Relaxed structures: Cu(111) on HfO2(−111) (baddeleyite structure)

The metal film is strained to fit the substrate, and the learned potential PET-MAD placed it. DFT then relaxed the substrate's upper half and the film's two nearest planes, with the rest of the film rigid.

The substrate's slab alone (24 Hf and 48 O atoms), relaxed in r2SCAN+rVV10:
72
Lattice="6.7021 0 0 -0.258 13.0265 0 0 0 27.7126" pbc="T T F"
O 1.703 1.589 5.5
O 4.925 8.103 5.5
O 4.651 2.442 5.941
O 1.171 8.955 5.941
O 3.186 5.781 6.031
O 6.408 12.294 6.031
Hf 6.648 1.502 6.378
O 0.093 3.618 6.38
Hf 3.168 8.015 6.378
O 3.315 10.131 6.38
Hf 4.805 4.388 6.647
Hf 1.325 10.902 6.647
O 6.168 5.974 6.684
O 2.688 12.487 6.684
Hf 3.057 1.513 6.936
Hf 1.404 5.097 6.925
Hf 6.279 8.026 6.936
Hf 4.626 11.61 6.925
O 2.854 3.661 7.434
O 6.076 10.174 7.434
O 5.052 0.548 7.64
O 1.572 7.061 7.64
O 1.117 1.445 7.983
O 4.339 7.959 7.983
O 5.04 4.091 8.615
O 1.56 10.605 8.615
O 1.119 4.788 8.985
O 4.341 11.302 8.985
O 3.332 1.727 9.221
O -0.148 8.24 9.221
Hf 3.088 3.913 9.527
Hf 6.31 10.426 9.527
O 3.292 5.942 9.63
O -0.188 12.456 9.63
Hf 4.828 0.315 9.787
Hf 1.348 6.828 9.787
Hf 1.358 0.984 9.957
Hf 4.58 7.497 9.957
O 6.114 1.894 10.105
O 2.634 8.407 10.105
Hf 6.303 3.931 10.23
Hf 2.823 10.444 10.23
O 6.098 6.084 10.524
O 2.618 12.597 10.524
O 1.585 3.031 10.762
O 4.807 9.545 10.762
O 4.363 3.739 11.138
O 0.883 10.252 11.138
O 1.595 6.378 11.766
O 4.817 12.892 11.766
O 1.143 0.753 12.1
O 4.365 7.266 12.1
O 6.553 4.163 12.324
O 3.073 10.677 12.324
Hf 1.307 2.723 12.814
Hf 6.361 6.307 12.821
Hf 4.529 9.236 12.814
Hf 2.881 12.82 12.821
O 3.243 1.847 13.067
Hf 4.604 3.433 13.105
O 6.465 8.36 13.067
Hf 1.124 9.947 13.105
O 2.615 4.203 13.366
Hf 2.768 6.32 13.368
O 5.837 10.716 13.366
Hf 5.99 12.834 13.368
O 6.228 2.035 13.71
O 2.748 8.548 13.71
O 4.759 5.381 13.813
O 1.279 11.894 13.813
O 1.012 6.234 14.253
O 4.234 12.747 14.253

The strained film alone (64 Cu atoms), relaxed in r2SCAN+rVV10:
64
Lattice="6.7021 0 0 -0.258 13.0265 0 0 0 27.7126" pbc="T T F"
Cu 3.769 0.067 16.541
Cu 6.266 0.881 16.541
Cu 2.061 1.695 16.541
Cu 4.558 2.51 16.541
Cu 0.353 3.324 16.541
Cu 2.85 4.138 16.541
Cu 5.348 4.952 16.541
Cu 1.143 5.766 16.541
Cu 3.64 6.58 16.541
Cu 6.137 7.395 16.541
Cu 1.932 8.209 16.541
Cu 4.429 9.023 16.541
Cu 0.224 9.837 16.541
Cu 2.721 10.651 16.541
Cu 5.219 11.465 16.541
Cu 1.014 12.28 16.541
Cu 1.025 0.727 18.58
Cu 3.522 1.541 18.58
Cu 6.019 2.355 18.58
Cu 1.814 3.169 18.58
Cu 4.311 3.984 18.58
Cu 0.106 4.798 18.58
Cu 2.604 5.612 18.58
Cu 5.101 6.426 18.58
Cu 0.896 7.24 18.58
Cu 3.393 8.054 18.58
Cu 5.89 8.869 18.58
Cu 1.685 9.683 18.58
Cu 4.182 10.497 18.58
Cu -0.023 11.311 18.58
Cu 2.475 12.125 18.58
Cu 4.972 12.939 18.58
Cu 2.483 0.564 20.628
Cu 4.981 1.379 20.628
Cu 0.776 2.193 20.628
Cu 3.273 3.007 20.628
Cu 5.77 3.821 20.628
Cu 1.565 4.635 20.628
Cu 4.062 5.449 20.628
Cu 6.559 6.264 20.628
Cu 2.354 7.078 20.628
Cu 4.852 7.892 20.628
Cu 0.647 8.706 20.628
Cu 3.144 9.52 20.628
Cu 5.641 10.334 20.628
Cu 1.436 11.149 20.628
Cu 3.933 11.963 20.628
Cu 6.43 12.777 20.628
Cu 3.885 0.293 22.684
Cu 6.382 1.107 22.684
Cu 2.177 1.921 22.684
Cu 4.674 2.736 22.684
Cu 0.47 3.55 22.684
Cu 2.967 4.364 22.684
Cu 5.464 5.178 22.684
Cu 1.259 5.992 22.684
Cu 3.756 6.806 22.684
Cu 6.253 7.62 22.684
Cu 2.048 8.435 22.684
Cu 4.545 9.249 22.684
Cu 0.341 10.063 22.684
Cu 2.838 10.877 22.684
Cu 5.335 11.691 22.684
Cu 1.13 12.505 22.684
